Relaxed structures: R-3m RbLaSe2(0001) on F-43m ZnTe(111)B

4 cells of RbLaSe2(0001) on 4 of ZnTe(111)B, with [2-1-10] along [10-1]; the film is strained by −3.1% and −3.1% in the plane and +2.7% along its normal. The learned potential PET-MAD placed the film on the substrate, for up to three pairs of terminations. DFT then relaxed up to 6 Å on each side of the interface, with the rest of the substrate held and the rest of the film rigid, and the same atoms of each slab alone.

The interface (12 La, 12 Rb, 24 Se, 28 Te and 28 Zn atoms), relaxed in r2SCAN+rVV10:
104
Lattice="8.606 0 0 -4.303 7.453 0 0 0 61.44" pbc="T T F"
Te -0.002 0.243 6.944
Zn 4.298 2.672 6.911
Te -1.947 3.61 6.94
Te 1.938 3.608 6.939
Zn -2.308 6.126 6.91
Zn 2.311 6.12 6.909
Te 4.305 0.005 6.999
Zn 0.003 0.014 9.588
Zn -2.14 3.726 9.587
Zn 2.144 3.726 9.586
Zn 4.305 0.005 9.673
Te 2.147 1.25 10.515
Te 6.461 1.249 10.514
Te 0 4.966 10.514
Te 4.303 4.972 10.483
Zn 2.152 1.242 13.137
Zn 6.455 1.242 13.137
Zn 0 4.969 13.137
Zn 4.303 4.969 13.137
Te 0 2.484 14.016
Te 4.303 2.484 14.016
Te -2.151 6.211 14.016
Te 2.152 6.211 14.016
Zn 0 2.484 16.651
Zn 4.303 2.484 16.651
Zn -2.151 6.211 16.651
Zn 2.152 6.211 16.651
Te 0 0 17.529
Te 4.303 0 17.529
Te -2.151 3.726 17.529
Te 2.151 3.726 17.529
Zn 0 0 20.164
Zn 4.303 0 20.164
Zn -2.151 3.726 20.164
Zn 2.151 3.726 20.164
Te 2.152 1.242 21.042
Te 6.455 1.242 21.042
Te 0 4.969 21.042
Te 4.303 4.969 21.042
Zn 2.152 1.242 23.677
Zn 6.455 1.242 23.677
Zn 0 4.969 23.677
Zn 4.303 4.969 23.677
Te -2.152 6.21 24.502
Te 0.008 2.488 24.56
Te 4.295 2.487 24.56
Te 2.151 6.2 24.558
Zn -2.151 6.208 27.106
Zn -0.118 2.414 27.191
Zn 4.422 2.416 27.191
Zn 2.152 6.346 27.19
Te 2.15 3.725 28.03
Te -2.152 3.763 28.132
Te -4.271 7.431 28.133
Te -0.036 7.433 28.132
Zn 2.144 3.729 30.504
Rb 6.456 1.244 30.656
Rb -2.149 6.212 30.785
Se 2.146 3.733 32.771
Se 4.325 0.017 33.033
Se 8.585 0.017 33.033
Se 6.454 3.706 33.032
La 2.151 1.207 34.613
La -0.034 4.991 34.614
La 4.335 4.991 34.611
La 6.454 1.246 34.717
Se 0.04 2.51 36.311
Se 4.258 2.511 36.31
Se -2.155 6.213 36.31
Se 2.149 6.164 36.31
Rb 0.001 0.002 38.659
Rb 4.304 0.002 38.659
Rb -2.15 3.728 38.659
Rb 2.153 3.728 38.659
Se 2.152 1.242 41.029
Se 6.455 1.242 41.029
Se 0.001 4.968 41.029
Se 4.304 4.968 41.029
La 0.001 2.486 42.708
La 4.304 2.486 42.708
La -2.151 6.212 42.708
La 2.152 6.212 42.708
Se 0.001 0.003 44.388
Se 4.304 0.003 44.388
Se -2.151 3.73 44.388
Se 2.152 3.73 44.388
Rb 2.153 1.244 46.756
Rb 6.456 1.244 46.756
Rb 0.001 4.97 46.756
Rb 4.304 4.97 46.756
Se 0.001 2.484 49.126
Se 4.304 2.484 49.126
Se -2.151 6.21 49.126
Se 2.152 6.21 49.126
La 8.59 0.008 50.811
La -2.135 3.717 50.791
La 2.135 3.735 50.811
La 0.016 7.444 50.791
Se 2.149 1.246 52.482
Se 6.461 1.243 52.455
Se 0.006 4.97 52.455
Se 4.3 4.972 52.482
Rb 4.325 2.476 54.531
Rb -2.129 6.202 54.531

The strained slab of R-3m RbLaSe2(0001) alone (12 La, 12 Rb and 24 Se atoms), relaxed in r2SCAN+rVV10:
48
Lattice="8.606 0 0 -4.303 7.453 0 0 0 38.4" pbc="T T F"
Rb 4.277 2.505 7.401
Rb -2.177 6.229 7.4
Se 0.001 0.004 9.442
Se 4.301 0.006 9.404
Se -2.153 3.732 9.405
Se 2.152 3.731 9.443
La 6.472 1.236 11.086
La 2.138 1.255 11.126
La 0.018 4.963 11.087
La 4.289 4.981 11.127
Se -0.015 2.497 12.784
Se 4.322 2.477 12.786
Se -2.132 6.204 12.786
Se 2.137 6.223 12.784
Rb 0.001 0.002 15.139
Rb 4.304 0.002 15.139
Rb -2.15 3.728 15.139
Rb 2.153 3.728 15.139
Se 2.152 1.242 17.508
Se 6.455 1.242 17.508
Se 0.001 4.968 17.508
Se 4.304 4.968 17.508
La 0.001 2.486 19.188
La 4.304 2.486 19.188
La -2.151 6.212 19.188
La 2.152 6.212 19.188
Se 0.001 0.003 20.868
Se 4.304 0.003 20.868
Se -2.151 3.73 20.868
Se 2.152 3.73 20.868
Rb 2.153 1.244 23.235
Rb 6.456 1.244 23.235
Rb 0.001 4.97 23.235
Rb 4.304 4.97 23.235
Se 0.001 2.484 25.605
Se 4.304 2.484 25.605
Se -2.151 6.21 25.605
Se 2.152 6.21 25.605
La 8.59 0.008 27.29
La -2.135 3.717 27.27
La 2.135 3.735 27.29
La 0.016 7.444 27.27
Se 6.461 1.243 28.935
Se 0.006 4.97 28.935
Se 2.149 1.246 28.962
Se 4.3 4.972 28.962
Rb 4.325 2.476 31.01
Rb -2.129 6.202 31.01

The interface (12 La, 12 Rb, 24 Se, 28 Te and 28 Zn atoms), relaxed in r2SCAN+rVV10:
104
Lattice="8.606 0 0 -4.303 7.453 0 0 0 64.8" pbc="T T F"
Te 6.228 3.832 6.628
Zn 6.445 3.729 9.018
Zn 2.162 3.821 10.261
Zn 0.097 7.396 10.255
Zn 4.229 7.4 10.266
Te 2.164 1.238 10.482
Te 6.462 1.397 10.493
Te -0.132 4.882 10.486
Te 4.439 4.893 10.525
Zn 2.154 1.243 13.214
Zn 6.456 1.25 13.187
Zn -0.005 4.965 13.183
Zn 4.31 4.966 13.2
Te 0 2.484 14.035
Te 4.303 2.484 14.035
Te -2.151 6.211 14.035
Te 2.152 6.211 14.035
Zn 0 2.484 16.67
Zn 4.303 2.484 16.67
Zn -2.151 6.211 16.67
Zn 2.152 6.211 16.67
Te 0 0 17.548
Te 4.303 0 17.548
Te -2.151 3.726 17.548
Te 2.151 3.726 17.548
Zn 0 0 20.183
Zn 4.303 0 20.183
Zn -2.151 3.726 20.183
Zn 2.151 3.726 20.183
Te 2.152 1.242 21.062
Te 6.455 1.242 21.062
Te 0 4.969 21.062
Te 4.303 4.969 21.062
Zn 2.152 1.242 23.697
Zn 6.455 1.242 23.697
Zn 0 4.969 23.697
Zn 4.303 4.969 23.697
Te 0 2.484 24.575
Te 4.303 2.484 24.575
Te -2.151 6.211 24.575
Te 2.152 6.211 24.575
Zn -0.002 2.455 27.215
Zn 4.31 2.476 27.2
Zn -2.162 6.212 27.217
Zn 2.171 6.217 27.215
Te -2.137 3.722 28.093
Te 2.147 3.722 28.082
Te -4.297 7.443 28.076
Te 0.007 7.436 28.091
Zn 4.328 0.604 30.623
Zn 2.697 3.397 30.599
Zn 5.934 3.389 30.623
Zn 4.299 7.443 30.695
Te 2.097 1.201 31.778
Te 6.533 1.189 31.817
Te 4.296 5.018 31.778
Rb 4.381 2.409 34.608
Rb -1.935 6.054 34.571
Se -2.01 3.607 36.702
Se 2.279 3.617 36.728
Se -4.134 7.319 36.679
Se 0.144 7.338 36.701
La 6.625 1.109 38.327
La 2.283 1.13 38.375
La 0.152 4.846 38.362
La 4.435 4.857 38.375
Se 0.131 2.367 40.059
Se 4.466 2.354 40.053
Se -2.005 6.09 40.069
Se 2.288 6.103 40.059
Rb -2.006 3.606 42.411
Rb 2.297 3.606 42.411
Rb -4.158 7.333 42.411
Rb 0.145 7.333 42.411
Se 2.296 1.12 44.781
Se 6.6 1.12 44.781
Se 0.145 4.846 44.781
Se 4.448 4.846 44.781
La 0.145 2.364 46.46
La 4.448 2.364 46.46
La -2.007 6.09 46.46
La 2.296 6.09 46.46
Se -2.006 3.608 48.14
Se 2.296 3.608 48.14
Se -4.158 7.334 48.14
Se 0.145 7.334 48.14
Rb 2.297 1.122 50.508
Rb 6.6 1.122 50.508
Rb 0.145 4.848 50.508
Rb 4.448 4.848 50.508
Se 0.145 2.362 52.877
Se 4.448 2.362 52.877
Se -2.006 6.088 52.877
Se 2.296 6.088 52.877
La -1.991 3.595 54.542
La 0.16 7.322 54.542
La 2.28 3.613 54.562
La -4.175 7.339 54.562
Se 2.293 1.124 56.234
Se 6.605 1.121 56.207
Se 0.15 4.848 56.207
Se 4.444 4.85 56.234
Rb 4.469 2.354 58.282
Rb -1.985 6.08 58.282
